Relaxed structures: R-3m Sb2Te2Se(0001) on Fd-3m Ge(111)

7 cells of Sb2Te2Se(0001) on 7 of Ge(111), with [5-1-40] along [2-31]; the film is strained by −4.7% and −4.7% in the plane and +5.2% along its normal. The learned potential PET-MAD placed the film on the substrate, for up to three pairs of terminations. DFT then relaxed up to 6 Å on each side of the interface, with the rest of the substrate held and the rest of the film rigid, and the same atoms of each slab alone.

The interface (98 Ge, 7 H, 42 Sb, 21 Se and 42 Te atoms), relaxed in r2SCAN+rVV10:
210
Lattice="-2.0004 10.3944 0 -8.0016 -6.9296 0 0 0 67.2" pbc="T T F"
H -7.991 -2.309 6.821
H -3.99 -2.309 6.821
H -5.991 1.156 6.821
H -1.99 1.156 6.821
H -7.991 4.621 6.821
H -3.99 4.621 6.821
H -1.99 8.085 6.821
Ge -7.993 -2.308 8.363
Ge -3.992 -2.308 8.363
Ge -5.992 1.157 8.363
Ge -1.992 1.157 8.363
Ge -7.993 4.622 8.363
Ge -3.992 4.622 8.363
Ge -1.992 8.086 8.363
Ge -7.994 -4.618 9.142
Ge -5.993 -1.153 9.142
Ge -1.992 -1.153 9.142
Ge -7.994 2.312 9.142
Ge -3.993 2.312 9.142
Ge -5.993 5.776 9.142
Ge -1.992 5.776 9.142
Ge -7.994 -4.619 11.587
Ge -5.994 -1.154 11.587
Ge -1.993 -1.154 11.587
Ge -7.994 2.31 11.587
Ge -3.993 2.31 11.587
Ge -5.994 5.775 11.587
Ge -1.993 5.775 11.587
Ge -5.994 -3.464 12.409
Ge -7.995 0 12.409
Ge -3.994 0 12.409
Ge -9.995 3.465 12.409
Ge -5.994 3.465 12.409
Ge -1.994 3.465 12.409
Ge -3.994 6.93 12.409
Ge -6.001 -3.465 14.858
Ge -8.002 0 14.858
Ge -4.001 0 14.858
Ge 0 0 14.858
Ge -6.001 3.465 14.858
Ge -2 3.465 14.858
Ge -4.001 6.93 14.858
Ge -8.002 -2.31 15.675
Ge -4.001 -2.31 15.675
Ge -6.001 1.155 15.675
Ge -2 1.155 15.675
Ge -8.002 4.62 15.675
Ge -4.001 4.62 15.675
Ge -2 8.084 15.675
Ge -8.002 -2.31 18.125
Ge -4.001 -2.31 18.125
Ge -6.001 1.155 18.125
Ge -2 1.155 18.125
Ge -8.002 4.62 18.125
Ge -4.001 4.62 18.125
Ge -2 8.084 18.125
Ge -8.002 -4.62 18.941
Ge -6.001 -1.155 18.941
Ge -2 -1.155 18.941
Ge -8.002 2.31 18.941
Ge -4.001 2.31 18.941
Ge -6.001 5.775 18.941
Ge -2 5.775 18.941
Ge -8.002 -4.62 21.391
Ge -6.001 -1.155 21.391
Ge -2 -1.155 21.391
Ge -8.002 2.31 21.391
Ge -4.001 2.31 21.391
Ge -6.001 5.775 21.391
Ge -2 5.775 21.391
Ge -6.001 -3.465 22.208
Ge -8.002 0 22.208
Ge -4.001 0 22.208
Ge 0 0 22.208
Ge -6.001 3.465 22.208
Ge -2 3.465 22.208
Ge -4.001 6.93 22.208
Ge -5.993 -3.467 24.67
Ge -8.018 -0.009 24.664
Ge -4.001 -0.005 24.664
Ge -0.008 -0.001 24.67
Ge -5.999 3.45 24.671
Ge -1.992 3.476 24.666
Ge -3.985 6.911 24.663
Ge -7.989 -2.313 25.506
Ge -3.971 -2.324 25.466
Ge -6.015 1.126 25.472
Ge -2.008 1.17 25.472
Ge -7.999 4.612 25.47
Ge -3.998 4.602 25.503
Ge -2.005 8.082 25.5
Ge -3.981 -2.398 27.928
Ge -6.055 1.182 27.937
Ge -1.92 1.184 27.934
Ge -7.996 4.592 27.925
Ge -8.057 -2.349 27.978
Ge -3.966 4.661 27.974
Ge -1.933 8.023 27.967
Ge -5.985 -1.187 28.609
Ge -1.969 -1.164 28.608
Ge -3.992 2.291 28.64
Ge -6.003 5.713 28.84
Ge -7.94 -4.635 28.879
Ge -8.01 2.322 28.884
Ge -1.988 5.761 28.981
Te -5.584 -1.88 31.276
Te -1.747 -0.477 31.293
Te -4.886 2.153 31.305
Te -4.396 6.024 31.447
Te -8.625 0.62 31.47
Te -1.192 3.511 31.472
Te -8.067 4.531 31.587
Sb -4.079 -0.058 33.074
Sb -7.806 -1.539 33.269
Sb -3.462 3.887 33.294
Sb -2.937 7.817 33.283
Sb -0.338 1.448 33.389
Sb -7.246 2.381 33.38
Sb -6.591 6.318 33.366
Se -2.066 5.711 35.101
Se -6.991 -3.776 35.22
Se -3.214 -2.169 35.233
Se -6.331 0.23 35.25
Se -2.693 1.729 35.211
Se -5.817 4.308 35.219
Se -9.426 2.714 35.252
Sb -5.504 -1.892 37.101
Sb -1.789 -0.407 37.101
Sb -8.648 0.583 37.101
Sb -4.933 2.068 37.101
Sb -1.218 3.553 37.101
Sb -8.076 4.543 37.101
Sb -4.361 6.028 37.101
Te -7.792 -1.564 38.923
Te -4.077 -0.08 38.923
Te -0.362 1.405 38.923
Te -7.22 2.395 38.923
Te -3.505 3.88 38.923
Te -6.649 6.355 38.923
Te -2.933 7.84 38.923
Te -6.934 -3.711 42.183
Te -3.219 -2.226 42.183
Te -6.362 0.249 42.183
Te -2.647 1.734 42.183
Te -9.506 2.724 42.183
Te -5.791 4.209 42.183
Te -2.076 5.693 42.183
Sb -5.504 -1.894 44.004
Sb -1.789 -0.409 44.004
Sb -8.647 0.581 44.004
Sb -4.932 2.065 44.004
Sb -1.217 3.55 44.004
Sb -8.076 4.54 44.004
Sb -4.361 6.025 44.004
Se -7.792 -1.567 45.889
Se -4.077 -0.082 45.889
Se -0.362 1.402 45.889
Se -7.22 2.392 45.889
Se -3.505 3.877 45.889
Se -6.649 6.352 45.889
Se -2.934 7.837 45.889
Sb -6.933 -3.707 47.773
Sb -3.218 -2.222 47.773
Sb -6.361 0.253 47.773
Sb -2.646 1.738 47.773
Sb -9.505 2.728 47.773
Sb -5.79 4.213 47.773
Sb -2.075 5.698 47.773
Te -5.505 -1.894 49.595
Te -1.79 -0.41 49.595
Te -8.649 0.58 49.595
Te -4.934 2.065 49.595
Te -1.219 3.55 49.595
Te -8.077 4.54 49.595
Te -4.362 6.025 49.595
Te -7.791 -1.566 52.855
Te -4.076 -0.081 52.855
Te -0.361 1.404 52.855
Te -7.22 2.394 52.855
Te -3.504 3.879 52.855
Te -6.648 6.353 52.855
Te -2.933 7.838 52.855
Sb -6.933 -3.709 54.676
Sb -3.217 -2.224 54.676
Sb -6.361 0.251 54.676
Sb -2.646 1.736 54.676
Sb -9.505 2.725 54.676
Sb -5.79 4.21 54.676
Sb -2.074 5.695 54.676
Se -5.504 -1.892 56.572
Se -1.789 -0.407 56.572
Se -8.648 0.583 56.572
Se -4.933 2.067 56.572
Se -1.218 3.552 56.572
Se -8.076 4.542 56.572
Se -4.361 6.027 56.572
Sb -7.788 -1.557 58.471
Sb -4.073 -0.072 58.471
Sb -0.358 1.413 58.471
Sb -7.216 2.403 58.471
Sb -3.501 3.888 58.471
Sb -6.645 6.363 58.471
Sb -2.93 7.847 58.471
Te -6.931 -3.703 60.283
Te -3.216 -2.218 60.283
Te -6.359 0.257 60.283
Te -2.644 1.741 60.283
Te -9.503 2.731 60.283
Te -5.788 4.216 60.283
Te -2.072 5.701 60.283

The strained slab of R-3m Sb2Te2Se(0001) alone (42 Sb, 21 Se and 42 Te atoms), relaxed in r2SCAN+rVV10:
105
Lattice="-2.0004 10.3944 0 -8.0016 -6.9296 0 0 0 43.2" pbc="T T F"
Te -5.503 -1.914 7.247
Te -1.787 -0.43 7.247
Te -8.645 0.561 7.247
Te -4.931 2.045 7.247
Te -1.215 3.53 7.246
Te -8.074 4.52 7.246
Te -4.359 6.005 7.246
Sb -7.78 -1.58 9.051
Sb -4.065 -0.095 9.051
Sb -0.349 1.39 9.051
Sb -7.208 2.38 9.052
Sb -3.493 3.865 9.051
Sb -6.637 6.34 9.051
Sb -2.921 7.824 9.051
Se -6.928 -3.729 10.933
Se -3.212 -2.244 10.933
Se -6.356 0.231 10.933
Se -2.641 1.716 10.932
Se -9.499 2.706 10.933
Se -5.785 4.191 10.933
Se -2.07 5.676 10.932
Sb -5.498 -1.915 12.813
Sb -1.783 -0.43 12.813
Sb -8.641 0.56 12.813
Sb -4.926 2.045 12.813
Sb -1.211 3.53 12.813
Sb -8.07 4.52 12.813
Sb -4.355 6.005 12.813
Te -7.785 -1.587 14.634
Te -4.07 -0.102 14.634
Te -0.355 1.383 14.634
Te -7.214 2.372 14.634
Te -3.499 3.857 14.634
Te -6.642 6.332 14.634
Te -2.927 7.817 14.634
Te -6.928 -3.734 17.895
Te -3.212 -2.249 17.895
Te -6.356 0.226 17.895
Te -2.641 1.711 17.895
Te -9.499 2.701 17.895
Te -5.784 4.186 17.895
Te -2.069 5.671 17.895
Sb -5.497 -1.917 19.716
Sb -1.783 -0.432 19.716
Sb -8.641 0.558 19.716
Sb -4.926 2.043 19.716
Sb -1.211 3.527 19.716
Sb -8.069 4.517 19.716
Sb -4.354 6.002 19.716
Se -7.785 -1.59 21.601
Se -4.071 -0.105 21.601
Se -0.355 1.38 21.601
Se -7.214 2.37 21.601
Se -3.499 3.854 21.601
Se -6.642 6.329 21.601
Se -2.927 7.814 21.601
Sb -6.927 -3.729 23.485
Sb -3.212 -2.245 23.485
Sb -6.355 0.23 23.485
Sb -2.64 1.715 23.485
Sb -9.499 2.705 23.485
Sb -5.784 4.19 23.485
Sb -2.069 5.675 23.485
Te -5.499 -1.917 25.307
Te -1.784 -0.432 25.307
Te -8.643 0.557 25.307
Te -4.928 2.042 25.307
Te -1.213 3.527 25.307
Te -8.071 4.517 25.307
Te -4.356 6.002 25.307
Te -7.785 -1.589 28.567
Te -4.07 -0.104 28.567
Te -0.355 1.381 28.567
Te -7.213 2.371 28.567
Te -3.498 3.856 28.567
Te -6.642 6.331 28.567
Te -2.927 7.815 28.567
Sb -6.926 -3.732 30.388
Sb -3.211 -2.247 30.388
Sb -6.355 0.228 30.388
Sb -2.64 1.713 30.388
Sb -9.498 2.703 30.388
Sb -5.783 4.187 30.388
Sb -2.068 5.672 30.388
Se -5.498 -1.915 32.284
Se -1.783 -0.43 32.284
Se -8.641 0.56 32.284
Se -4.926 2.045 32.284
Se -1.211 3.53 32.284
Se -8.07 4.519 32.284
Se -4.355 6.004 32.284
Sb -7.782 -1.58 34.182
Sb -4.067 -0.095 34.182
Sb -0.352 1.39 34.182
Sb -7.21 2.38 34.182
Sb -3.495 3.865 34.182
Sb -6.638 6.34 34.182
Sb -2.924 7.825 34.182
Te -6.924 -3.726 35.995
Te -3.209 -2.241 35.995
Te -6.353 0.234 35.995
Te -2.638 1.719 35.995
Te -9.496 2.708 35.995
Te -5.781 4.193 35.995
Te -2.066 5.678 35.995
